Relaxed structures from a DFT study of interstitial O in amorphous In-Ga-Zn oxide (In:Ga:Zn = 10:1:1)

They can include metastable forms and reference structures, such as a clean host or a free molecule. Learned potentials proposed many of the starting structures, and made any amorphous part.

A periodic cell (Ga6In60O106Zn6), relaxed in r2SCAN:
178
Lattice="13.3122 0 0 0 13.3122 0 0 0 13.3122" pbc="T T T"
In 12.084 8.806 0.231
In 2.253 2.788 0.398
Zn 7.137 5.992 0.478
O 2.936 0.737 0.604
O 10.014 8.15 0.725
In 10.016 3.646 0.787
O 6.46 4.116 0.901
O 9.096 5.559 0.856
O 1.197 11.696 0.886
In 7.521 12.566 0.864
In 8.039 8.863 0.954
O 5.847 9.257 0.981
O 6.243 0.949 1.112
O 11.017 1.7 1.069
O 3.692 4.157 1.078
Zn 4.999 11.001 1.129
Zn 12.965 1.944 1.213
In 2.738 6.125 1.162
O 3.377 8.114 1.2
In 12.384 12.171 1.176
Ga 7.325 2.505 1.349
In 1.964 9.733 1.4
O 11.84 4.631 1.56
O 8.284 10.754 1.597
O 12.498 7.382 1.745
O 12.04 10.262 1.803
In 10.684 6.5 1.952
O 0.16 0.344 2.174
O 7.164 7.29 2.242
O 3.445 11.079 2.185
O 1.282 2.828 2.287
O 8.872 2.895 2.469
In 5.094 7.977 2.509
In 2.227 12.922 2.488
In 5.323 4.343 2.721
O 8.146 13.274 2.812
In 9.988 1.122 2.935
O 1.52 5.859 2.879
O 4.252 6.156 3.025
O 11.081 12.631 3.03
O 6.388 2.548 3.136
O 5.924 11.736 3.051
In 13.157 4.106 3.217
O 1.489 9.069 3.385
In 5.935 0.536 3.496
In 0.184 7.487 3.499
O 3.835 0.582 3.583
In 7.992 11.253 3.578
Ga 7.897 6.512 3.722
In 11.346 10.509 3.741
O 9.709 6.341 3.753
O 11.828 2.393 3.903
In 2.554 2.347 4.117
In 12.711 0.347 4.244
O 3.96 3.843 4.208
O 6.951 4.994 4.181
Ga 2.835 5.34 4.169
O 9.435 9.78 4.176
In 4.307 10.942 4.181
O 4.875 8.949 4.325
O 12.517 5.808 4.43
O 1.403 0.69 4.494
O 2.337 11.557 4.532
In 7.858 2.977 4.628
O 12.31 8.845 4.738
O 1.332 3.987 4.788
O 9.36 1.381 4.947
O 12.741 11.593 4.953
In 0.989 10.084 5.197
O 7.469 7.397 5.3
O 6.608 1.074 5.509
In 10.683 5.592 5.458
O 7.571 11.445 5.555
O 2.688 6.277 5.732
O 9.423 3.969 5.808
In 8.781 8.867 5.909
In 2.78 13.124 5.859
In 11.066 2.405 5.979
In 4.129 7.974 6.015
O 3.265 1.793 6.218
In 0.588 5.337 6.195
O 4.596 11.75 6.179
O 12.267 0.717 6.292
In 6.755 5.653 6.339
In 8.521 13.301 6.278
O 2.558 9.292 6.507
O 6.897 3.532 6.583
O 10.177 7.336 6.621
O 11.956 4.322 6.688
In 5.254 2.244 6.795
O 0.36 7.283 6.835
In 12.016 8.447 6.814
O 10.139 11.959 6.828
O 5.047 6.434 7.024
In 12.252 11.998 7.079
O 0.062 10.087 7.164
In 6.412 10.837 7.213
O 9.766 1.653 7.643
Zn 2.272 2.822 7.61
Zn 3.434 5.41 7.587
O 5.057 9.241 7.601
O 8.133 9.585 7.708
O 2.112 12.388 7.721
In 3.514 10.822 7.834
In 8.651 3.424 7.9
O 1.232 4.407 7.918
O 4.11 3.667 7.986
O 7.579 12.544 8.044
O 8.012 5.537 8.054
In 1.484 8.4 8.195
In 9.327 11.122 8.57
O 5.387 1.409 8.719
In 9.781 6.457 8.655
O 11.189 9.135 8.654
In 12.481 4.495 8.843
O 2.853 6.793 8.832
O 11.837 6.554 8.876
O 11.371 10.566 8.893
O 12.6 12.88 9.032
O 5.222 11.658 9.095
In 11.079 1.103 9.223
O 10.247 4.345 9.152
Ga 6.252 13.221 9.166
O 2.283 1.859 9.3
O 12.608 2.494 9.448
O 2.899 9.616 9.408
In 4.53 8.047 9.457
In 1.376 13.214 9.484
O 6.43 7.215 9.675
O 7.755 3.213 9.813
In 4.207 2.72 9.985
In 6.875 5.215 9.959
O 10.108 12.599 10.101
O 0.666 8.035 10.164
O 9.539 7.648 10.357
In 11.864 8.022 10.428
O 8.25 10.608 10.377
O 4.981 4.683 10.557
In 7.616 8.639 10.612
O 0.339 4.798 10.662
O 7.112 0.113 10.789
O 9.969 1.93 10.843
Ga 9.617 3.789 10.841
In 1.857 6.251 10.788
In 12.112 11.574 10.812
In 0.917 2.687 10.854
O 0.986 11.376 10.851
O 5.597 9.309 11.055
Ga 8.533 12.272 11.073
In 4.804 11.217 11.177
O 3.288 7.678 11.329
In 1.813 9.445 11.348
O 3.724 13.007 11.308
O 0.903 0.671 11.383
Zn 7.418 2.029 11.355
O 8.414 5.155 11.401
O 2.908 3.238 11.725
O 11.687 9.717 11.658
O 5.497 2.314 11.829
O 10.837 4.226 12.227
In 9.617 6.643 12.313
O 11.755 6.887 12.261
O 3.367 10.379 12.54
In 1.96 12.546 12.453
In 10.343 0.9 12.574
In 4.873 4.306 12.604
O 7.706 7.728 12.557
O 11.856 12.755 12.581
In 4.693 8.296 12.733
In 12.788 5.029 12.754
O 8.997 12.637 12.784
In 4.823 0.645 12.869
O 1.481 5.775 12.885
O 0.252 2.986 12.982
O 5.803 11.995 12.999
O 8.465 2.276 13.11
O 0.842 8.975 13.154
O 5.222 6.324 13.309

A periodic cell (Ga6In60O106Zn6), relaxed in HSE06:
178
Lattice="13.3122 0 0 0 13.3122 0 0 0 13.3122" pbc="T T T"
In 12.083 8.812 0.237
In 2.25 2.812 0.393
Zn 7.142 5.987 0.48
O 2.921 0.771 0.595
O 10.008 8.151 0.738
In 10.019 3.638 0.78
O 9.107 5.555 0.837
O 6.444 4.109 0.913
O 1.214 11.709 0.865
In 7.531 12.576 0.857
In 8.035 8.852 0.971
O 5.836 9.224 1.003
O 6.249 0.946 1.117
O 11.018 1.695 1.059
O 3.674 4.189 1.053
Zn 12.965 1.958 1.224
In 2.699 6.124 1.163
O 3.368 8.087 1.216
Zn 5.048 10.989 1.189
In 12.401 12.184 1.171
Ga 7.327 2.503 1.346
In 1.987 9.741 1.386
O 11.839 4.631 1.565
O 8.218 10.744 1.611
O 12.473 7.402 1.759
O 12.003 10.291 1.778
In 10.682 6.491 1.936
O 0.187 0.339 2.173
O 3.443 11.088 2.187
O 1.264 2.851 2.28
O 7.168 7.278 2.255
O 8.877 2.885 2.453
In 5.09 7.954 2.518
In 2.245 12.935 2.465
In 5.319 4.332 2.725
O 8.155 13.271 2.794
In 9.985 1.127 2.936
O 1.52 5.89 2.889
O 4.265 6.141 3.026
O 11.096 12.66 3.012
O 6.398 2.548 3.137
O 5.905 11.756 3.078
In 13.149 4.118 3.225
O 1.449 9.107 3.368
O 3.822 0.609 3.545
In 5.918 0.551 3.501
In 0.175 7.507 3.49
In 7.988 11.278 3.582
O 9.721 6.324 3.742
Ga 7.909 6.478 3.716
In 11.353 10.521 3.722
O 11.828 2.395 3.903
In 2.535 2.348 4.122
In 12.72 0.357 4.23
O 3.931 3.837 4.171
O 6.954 4.977 4.192
Ga 2.831 5.347 4.165
O 9.445 9.835 4.21
In 4.296 10.941 4.189
O 4.84 8.945 4.318
O 12.528 5.822 4.437
O 1.403 0.7 4.52
O 2.347 11.572 4.548
In 7.847 2.971 4.645
O 12.305 8.854 4.729
O 1.327 4.002 4.778
O 9.342 1.388 4.946
O 12.729 11.605 4.92
In 0.986 10.113 5.189
O 7.512 7.367 5.297
O 6.591 1.106 5.506
In 10.692 5.586 5.452
O 7.535 11.526 5.531
O 2.682 6.282 5.728
O 9.423 3.973 5.803
In 8.822 8.821 5.89
In 2.774 13.129 5.875
In 11.058 2.404 5.969
In 4.119 7.987 6.023
O 3.288 1.785 6.217
In 0.589 5.344 6.192
O 4.585 11.733 6.187
In 8.504 0.003 6.281
O 12.252 0.718 6.265
In 6.781 5.65 6.349
O 2.54 9.287 6.522
O 6.906 3.536 6.61
O 10.218 7.329 6.623
O 11.954 4.319 6.675
In 5.262 2.245 6.824
In 12.04 8.473 6.795
O 0.347 7.276 6.88
O 10.121 12.003 6.851
O 5.059 6.432 6.961
In 12.219 12.016 7.048
O 0.033 10.138 7.122
In 6.411 10.841 7.176
O 9.78 1.672 7.647
Zn 2.281 2.818 7.622
Zn 3.464 5.416 7.576
O 5.058 9.251 7.602
O 8.145 9.615 7.63
O 2.144 12.396 7.74
In 8.665 3.432 7.912
O 1.217 4.396 7.896
In 3.519 10.816 7.853
O 4.11 3.663 7.996
O 7.545 12.538 8.032
O 8.032 5.546 8.063
In 1.512 8.361 8.207
In 9.305 11.127 8.555
O 5.391 1.408 8.738
In 9.806 6.449 8.67
O 11.263 9.103 8.663
In 12.491 4.477 8.832
O 2.88 6.784 8.838
O 11.841 6.515 8.926
O 11.315 10.511 8.893
O 12.585 12.866 9.012
O 5.196 11.652 9.134
In 11.083 1.101 9.223
O 10.256 4.332 9.15
Ga 6.231 13.202 9.177
O 2.288 1.849 9.308
O 12.617 2.485 9.441
O 2.891 9.596 9.405
In 4.531 8.054 9.483
In 1.344 13.218 9.463
O 6.427 7.216 9.68
O 7.79 3.223 9.832
In 4.209 2.722 9.995
In 6.909 5.227 9.976
O 10.111 12.58 10.091
O 0.681 8.027 10.171
O 9.529 7.654 10.345
In 11.882 8 10.44
O 8.235 10.604 10.356
O 5.041 4.645 10.566
In 7.61 8.638 10.622
O 0.357 4.789 10.654
O 7.122 0.103 10.778
In 0.926 2.689 10.845
Ga 9.633 3.776 10.841
In 1.848 6.252 10.802
In 12.099 11.553 10.798
O 10.003 1.915 10.851
O 0.977 11.375 10.856
O 5.596 9.298 11.07
Ga 8.537 12.263 11.061
In 4.802 11.198 11.217
O 0.885 0.676 11.349
O 3.287 7.652 11.329
Zn 7.396 2.022 11.355
O 8.453 5.169 11.392
In 1.807 9.446 11.354
O 3.713 12.966 11.373
O 2.905 3.254 11.713
O 11.71 9.698 11.654
O 5.473 2.292 11.849
O 10.853 4.186 12.233
In 9.613 6.669 12.31
O 11.74 6.875 12.269
In 1.921 12.582 12.44
O 3.389 10.29 12.542
In 10.348 0.887 12.576
In 4.877 4.31 12.604
O 7.732 7.755 12.559
O 11.849 12.732 12.576
In 12.778 5.01 12.735
In 4.668 8.294 12.744
O 8.991 12.636 12.773
In 4.811 0.635 12.898
O 1.447 5.787 12.89
O 0.267 2.982 12.973
O 5.799 11.993 13.029
O 8.461 2.278 13.104
O 0.838 8.994 13.164
O 5.255 6.326 13.269

A periodic cell (Ga6In60O106Zn6, charge -1, net moment 1 μB), relaxed in r2SCAN:
178
Lattice="13.3122 0 0 0 13.3122 0 0 0 13.3122" pbc="T T T"
O 5.23 6.326 0.006
In 12.089 8.818 0.272
In 2.224 2.831 0.43
Zn 7.147 6.021 0.509
O 2.869 0.763 0.648
O 10.027 8.154 0.738
In 7.542 12.686 0.742
In 10.012 3.644 0.801
O 9.118 5.562 0.833
O 6.466 4.132 0.929
O 1.182 11.692 0.948
In 8.078 8.886 1.03
O 5.859 9.247 1.023
O 6.196 0.987 1.128
O 11.006 1.698 1.106
O 3.693 4.166 1.099
Zn 12.955 1.937 1.241
In 2.726 6.124 1.166
O 3.391 8.09 1.217
Zn 5.126 11.029 1.221
In 12.342 12.121 1.307
Ga 7.319 2.518 1.379
In 2.032 9.749 1.39
O 8.185 10.848 1.453
O 11.837 4.62 1.567
O 12.519 7.341 1.727
O 11.996 10.219 1.914
In 10.689 6.498 1.963
O 0.139 0.34 2.213
O 3.494 11.111 2.186
O 1.258 2.837 2.322
O 7.179 7.27 2.26
O 8.87 2.913 2.492
In 5.108 7.96 2.53
In 2.222 12.912 2.545
O 8.133 0.01 2.741
In 5.334 4.365 2.765
O 1.523 5.847 2.883
In 9.977 1.129 2.965
O 4.249 6.159 3.061
O 5.942 11.744 3.11
O 11.033 12.618 3.118
O 6.39 2.565 3.165
In 13.145 4.123 3.253
O 1.586 9.052 3.368
In 5.937 0.548 3.507
In 0.219 7.503 3.471
In 8.036 11.288 3.482
O 3.836 0.601 3.616
O 9.726 6.287 3.76
Ga 7.924 6.544 3.764
O 9.27 9.585 3.785
O 11.818 2.396 3.933
In 11.273 10.432 3.903
In 2.536 2.367 4.155
O 3.951 3.854 4.235
O 6.963 5.017 4.214
Ga 2.818 5.348 4.2
In 4.324 10.913 4.199
In 12.71 0.359 4.264
O 4.907 8.933 4.346
O 12.527 5.824 4.439
O 1.409 0.696 4.531
O 2.374 11.561 4.547
In 7.861 2.997 4.658
O 12.46 8.821 4.746
O 1.325 4.015 4.834
O 12.833 11.617 4.913
O 9.34 1.364 4.98
In 1.016 10.055 5.182
O 7.535 7.422 5.342
O 6.592 1.082 5.526
In 10.703 5.634 5.506
O 7.777 11.402 5.528
O 2.634 6.322 5.743
O 9.434 3.975 5.837
In 8.869 8.994 5.801
In 2.836 13.129 5.86
In 11.056 2.42 5.997
In 4.142 7.977 6.04
O 10.636 10.224 6.082
O 3.267 1.806 6.246
In 0.569 5.426 6.227
O 4.666 11.725 6.185
In 8.494 -0.001 6.349
O 12.239 0.71 6.316
In 6.796 5.697 6.372
O 2.583 9.293 6.512
O 6.9 3.547 6.612
O 11.967 4.324 6.702
O 10.189 7.324 6.671
In 5.252 2.265 6.826
In 11.918 8.65 6.922
O 5.029 6.399 6.996
O 0.22 7.338 6.95
In 12.339 11.972 7.008
O 0.163 10.155 7.218
In 6.495 10.809 7.199
O 10.195 12.101 7.204
Zn 2.256 2.837 7.632
Zn 3.407 5.419 7.611
O 5.083 9.239 7.63
O 9.749 1.621 7.656
O 8.118 9.519 7.683
O 2.193 12.408 7.733
In 3.564 10.815 7.85
In 8.651 3.414 7.923
O 1.231 4.437 7.924
O 4.094 3.678 8.019
O 7.482 12.54 8.007
O 8.003 5.524 8.107
In 1.45 8.447 8.206
In 9.783 6.468 8.662
In 9.585 10.673 8.665
O 5.374 1.42 8.75
O 2.826 6.814 8.836
O 11.267 9.475 8.808
In 12.466 4.482 8.855
O 11.808 6.525 9.009
O 12.646 12.743 9.021
O 10.249 4.304 9.14
In 11.116 0.998 9.171
O 5.163 11.668 9.177
Ga 6.218 13.204 9.165
O 2.273 1.854 9.319
O 12.608 2.447 9.407
O 2.892 9.624 9.427
In 4.501 8.052 9.49
In 1.421 13.181 9.495
O 6.383 7.189 9.728
O 7.787 3.189 9.861
In 4.195 2.718 10.011
In 6.894 5.202 10
O 10.241 12.4 10.067
O 0.643 8.057 10.194
O 9.495 7.701 10.342
In 11.811 8.137 10.393
O 8.274 10.557 10.366
O 5.002 4.654 10.591
O 7.168 0.09 10.743
O 0.333 4.763 10.674
In 7.563 8.625 10.656
O 9.998 1.834 10.803
Ga 9.637 3.731 10.828
In 1.805 6.268 10.785
In 0.894 2.667 10.86
O 1.013 11.368 10.908
In 12.176 11.62 10.918
Ga 8.597 12.248 10.967
O 5.573 9.32 11.083
In 4.745 11.225 11.229
O 0.802 0.646 11.35
Zn 7.409 1.98 11.374
O 8.482 5.16 11.383
O 3.274 7.649 11.352
In 1.814 9.426 11.379
O 3.621 13.002 11.369
O 11.68 9.779 11.719
O 2.899 3.196 11.751
O 5.491 2.285 11.85
O 10.866 4.096 12.224
O 11.738 6.901 12.239
In 9.615 6.688 12.305
In 1.861 12.602 12.519
In 10.395 0.915 12.588
In 4.887 4.3 12.636
O 7.712 7.743 12.609
O 3.372 10.3 12.589
O 9.037 12.657 12.686
O 11.909 12.767 12.695
In 12.759 5.03 12.753
In 4.684 8.306 12.76
In 4.741 0.664 12.91
O 1.464 5.752 12.892
O 0.239 2.969 12.998
O 5.757 12.044 13.006
O 8.455 2.241 13.133
O 0.84 8.983 13.191

A periodic cell (Ga6In60O106Zn6, charge -1, net moment 1 μB), relaxed in HSE06:
178
Lattice="13.3122 0 0 0 13.3122 0 0 0 13.3122" pbc="T T T"
In 12.083 8.83 0.278
In 2.224 2.844 0.423
Zn 7.16 6.01 0.513
O 2.867 0.793 0.642
O 10.021 8.156 0.747
In 7.551 12.683 0.745
In 10.019 3.639 0.8
O 9.128 5.557 0.816
O 6.449 4.119 0.947
O 1.207 11.708 0.932
In 8.07 8.872 1.027
O 5.842 9.208 1.028
O 6.209 0.977 1.141
O 11.012 1.696 1.103
O 3.668 4.204 1.064
In 2.672 6.123 1.157
O 3.382 8.057 1.215
Zn 12.96 1.947 1.255
Zn 5.165 11.007 1.255
In 12.372 12.137 1.318
Ga 7.325 2.512 1.381
In 2.051 9.752 1.374
O 8.105 10.824 1.47
O 11.835 4.624 1.57
O 12.495 7.367 1.74
In 10.686 6.493 1.947
O 11.971 10.249 1.899
O 0.18 0.338 2.227
O 3.502 11.104 2.184
O 1.241 2.861 2.313
O 7.185 7.266 2.272
O 8.877 2.901 2.479
In 5.099 7.941 2.53
In 2.245 12.911 2.524
O 8.159 13.307 2.724
In 5.337 4.359 2.774
O 1.522 5.879 2.889
In 9.979 1.132 2.971
O 4.267 6.146 3.064
O 5.927 11.77 3.141
O 11.065 12.651 3.113
O 6.401 2.564 3.172
In 13.135 4.132 3.261
O 1.557 9.082 3.346
In 5.912 0.564 3.514
In 0.21 7.522 3.465
In 8.027 11.302 3.487
O 3.813 0.627 3.579
O 9.737 6.271 3.745
Ga 7.935 6.522 3.763
O 9.288 9.634 3.816
O 11.82 2.395 3.942
In 11.289 10.441 3.901
In 2.515 2.368 4.159
O 3.921 3.847 4.189
O 6.97 5.006 4.227
Ga 2.817 5.356 4.19
In 4.312 10.913 4.203
In 12.72 0.362 4.266
O 4.876 8.931 4.334
O 12.533 5.832 4.443
O 2.378 11.585 4.542
O 1.398 0.723 4.591
In 7.85 2.99 4.678
O 12.47 8.833 4.745
O 1.321 4.032 4.819
O 12.832 11.617 4.905
O 9.321 1.363 4.984
In 1.022 10.073 5.173
O 7.584 7.402 5.344
O 6.574 1.105 5.523
In 10.707 5.621 5.496
O 7.753 11.455 5.511
O 2.638 6.322 5.736
O 9.435 3.969 5.836
In 8.911 8.97 5.799
In 2.824 13.133 5.878
In 11.046 2.413 5.993
In 4.139 7.99 6.043
O 10.645 10.236 6.101
O 3.298 1.798 6.246
In 0.573 5.432 6.221
O 4.652 11.713 6.186
In 8.47 0.005 6.348
O 12.197 0.687 6.3
In 6.821 5.698 6.382
O 2.582 9.298 6.511
O 6.909 3.548 6.636
O 11.963 4.316 6.688
O 10.221 7.308 6.668
In 5.261 2.266 6.857
O 5.043 6.401 6.941
In 11.938 8.656 6.905
O 0.22 7.333 6.973
In 12.31 11.962 6.992
O 0.161 10.169 7.2
In 6.501 10.812 7.16
O 10.17 12.065 7.213
Zn 2.268 2.834 7.641
Zn 3.433 5.43 7.601
O 5.087 9.254 7.63
O 8.125 9.541 7.635
O 9.757 1.621 7.663
O 2.218 12.412 7.751
In 8.665 3.413 7.932
O 1.218 4.427 7.899
In 3.577 10.818 7.868
O 4.092 3.679 8.03
O 7.426 12.552 7.976
O 8.021 5.526 8.115
In 1.463 8.441 8.198
In 9.807 6.456 8.664
In 9.599 10.626 8.669
O 5.378 1.427 8.775
In 12.478 4.467 8.839
O 2.84 6.82 8.832
O 11.265 9.427 8.794
O 11.813 6.492 9.043
O 12.632 12.738 9.009
O 10.26 4.29 9.136
In 11.123 1.002 9.179
O 5.131 11.676 9.226
Ga 6.198 13.192 9.178
O 2.275 1.843 9.324
O 12.619 2.443 9.401
O 2.883 9.612 9.418
In 4.495 8.061 9.505
In 1.387 13.187 9.474
O 6.372 7.187 9.729
O 7.824 3.193 9.878
In 4.194 2.719 10.022
In 6.924 5.212 10.011
O 10.254 12.374 10.069
O 0.649 8.065 10.188
O 9.484 7.694 10.322
O 8.281 10.54 10.348
In 11.82 8.123 10.391
O 5.06 4.613 10.601
O 7.191 0.08 10.726
O 0.349 4.757 10.658
In 7.555 8.616 10.657
O 10.038 1.821 10.819
Ga 9.651 3.72 10.826
In 1.785 6.282 10.78
In 0.903 2.668 10.853
O 1.005 11.375 10.916
In 12.175 11.62 10.937
Ga 8.608 12.231 10.956
O 5.572 9.309 11.093
O 0.796 0.649 11.327
O 3.266 7.633 11.346
In 4.746 11.211 11.268
Zn 7.391 1.972 11.371
O 8.512 5.17 11.371
In 1.805 9.431 11.379
O 3.626 12.975 11.431
O 2.897 3.205 11.739
O 11.695 9.766 11.707
O 5.477 2.266 11.875
O 10.872 4.078 12.232
O 11.725 6.896 12.238
In 9.616 6.701 12.296
In 1.843 12.633 12.508
In 10.387 0.901 12.602
In 4.895 4.302 12.636
O 7.742 7.764 12.599
O 3.381 10.241 12.585
In 12.749 5.015 12.727
O 9.028 12.648 12.681
O 11.903 12.757 12.711
In 4.669 8.285 12.758
In 4.742 0.654 12.94
O 1.422 5.779 12.882
O 0.254 2.969 12.99
O 5.761 12.041 13.032
O 8.455 2.24 13.132
O 0.831 9.012 13.194
O 5.28 6.321 13.267

A periodic cell (Ga6In60O106Zn6, charge -2), relaxed in r2SCAN:
178
Lattice="13.3122 0 0 0 13.3122 0 0 0 13.3122" pbc="T T T"
In 12.106 8.807 0.284
In 2.203 2.85 0.405
Zn 7.169 6.022 0.506
O 2.84 0.782 0.655
O 10.04 8.149 0.748
In 9.999 3.616 0.763
O 9.126 5.553 0.816
In 7.544 12.721 0.755
O 6.462 4.137 0.936
In 8.098 8.898 1.048
O 5.87 9.241 1.028
O 1.19 11.686 0.963
O 6.171 0.996 1.148
O 10.994 1.674 1.063
O 3.685 4.178 1.074
In 2.712 6.124 1.141
Zn 12.941 1.915 1.234
O 3.411 8.068 1.204
Zn 5.187 11.033 1.256
Ga 7.315 2.521 1.383
In 2.078 9.755 1.375
In 12.332 12.097 1.357
O 11.831 4.597 1.544
O 8.158 10.866 1.466
O 12.542 7.308 1.707
In 10.705 6.474 1.944
O 11.995 10.189 1.948
O 0.135 0.333 2.228
O 3.526 11.127 2.177
O 1.251 2.838 2.306
O 7.19 7.27 2.255
O 8.874 2.921 2.478
In 5.118 7.954 2.526
In 2.222 12.912 2.545
O 8.129 0.04 2.74
In 5.344 4.376 2.769
O 1.536 5.837 2.868
In 9.983 1.141 2.951
O 4.256 6.16 3.066
O 5.963 11.752 3.148
O 11.016 12.617 3.128
O 6.393 2.576 3.167
In 13.136 4.112 3.242
In 0.26 7.502 3.439
O 1.643 9.052 3.352
In 5.94 0.558 3.536
In 8.077 11.327 3.499
O 3.834 0.604 3.616
O 9.739 6.317 3.743
Ga 7.937 6.559 3.764
O 9.255 9.582 3.775
O 11.816 2.402 3.914
In 11.278 10.372 3.954
In 2.532 2.364 4.148
O 3.948 3.849 4.219
O 6.963 5.037 4.208
Ga 2.821 5.345 4.194
In 4.323 10.909 4.193
In 12.7 0.35 4.277
O 4.92 8.932 4.342
O 12.535 5.815 4.418
O 1.401 0.701 4.543
O 2.375 11.567 4.535
In 7.848 2.998 4.672
O 12.536 8.784 4.724
O 1.327 4.016 4.824
O 12.83 11.603 4.908
O 9.338 1.378 4.965
In 1.027 10.05 5.175
O 7.557 7.442 5.341
O 6.588 1.13 5.536
In 10.708 5.636 5.481
O 7.868 11.477 5.545
O 2.64 6.316 5.739
O 9.409 4.014 5.808
In 8.926 8.998 5.809
In 2.834 13.129 5.859
In 11.037 2.437 5.982
In 4.149 7.987 6.039
O 10.675 10.181 6.105
O 3.267 1.807 6.242
In 0.562 5.419 6.223
O 4.683 11.721 6.169
O 12.186 0.697 6.296
In 8.582 0.044 6.436
In 6.803 5.728 6.366
O 2.598 9.298 6.51
O 6.869 3.589 6.616
O 11.954 4.321 6.685
O 10.197 7.295 6.673
In 5.249 2.271 6.842
In 11.924 8.642 6.902
O 5.031 6.414 7.002
O 0.221 7.319 6.966
In 12.19 11.896 6.977
In 6.523 10.835 7.145
O 0.172 10.143 7.211
O 9.696 1.738 7.624
Zn 2.241 2.826 7.624
Zn 3.41 5.42 7.596
O 5.111 9.256 7.623
O 10.213 12.437 7.564
O 8.132 9.551 7.667
O 2.247 12.405 7.735
In 8.616 3.475 7.918
O 1.202 4.411 7.917
In 3.597 10.814 7.863
O 4.07 3.679 8.024
O 7.41 12.573 7.987
O 7.986 5.566 8.117
In 1.442 8.46 8.199
In 9.617 10.722 8.615
In 9.794 6.477 8.66
O 5.354 1.428 8.773
In 12.431 4.436 8.844
O 2.822 6.807 8.825
O 11.265 9.469 8.813
O 11.818 6.505 9.023
O 12.66 12.663 9
In 11.034 0.859 9.06
O 10.223 4.332 9.14
O 5.127 11.684 9.224
Ga 6.193 13.204 9.192
O 2.243 1.83 9.302
O 12.532 2.383 9.373
O 2.898 9.606 9.423
In 4.499 8.049 9.488
In 1.382 13.155 9.456
O 6.379 7.199 9.745
O 7.757 3.204 9.861
In 4.165 2.716 10.018
In 6.886 5.214 10.017
O 0.65 8.044 10.196
O 9.494 7.7 10.34
O 8.3 10.57 10.328
O 10.303 12.416 10.259
In 11.816 8.129 10.388
O 4.989 4.654 10.593
In 7.574 8.649 10.643
O 0.317 4.733 10.654
O 7.179 0.081 10.753
O 9.961 1.815 10.763
In 0.842 2.632 10.821
Ga 9.622 3.708 10.812
In 1.801 6.241 10.759
O 1.039 11.345 10.928
In 12.207 11.599 10.937
Ga 8.605 12.231 11.008
O 5.582 9.331 11.081
O 0.758 0.619 11.317
In 4.733 11.227 11.263
Zn 7.407 1.974 11.373
O 8.476 5.154 11.394
O 3.282 7.618 11.35
In 1.825 9.4 11.387
O 3.603 12.997 11.419
O 2.861 3.18 11.721
O 11.705 9.753 11.734
O 5.476 2.281 11.859
O 10.864 4.062 12.197
O 11.734 6.881 12.236
In 9.611 6.695 12.295
In 10.457 0.871 12.512
In 1.817 12.627 12.527
In 4.905 4.299 12.636
O 7.733 7.781 12.606
O 3.39 10.246 12.605
In 12.745 5.006 12.729
In 4.706 8.299 12.749
O 9.045 12.664 12.725
O 11.965 12.735 12.739
In 4.723 0.668 12.936
O 1.455 5.724 12.87
O 0.217 2.941 12.98
O 5.763 12.053 13.022
O 8.424 2.245 13.13
O 0.86 8.965 13.206
O 5.271 6.326 13.295
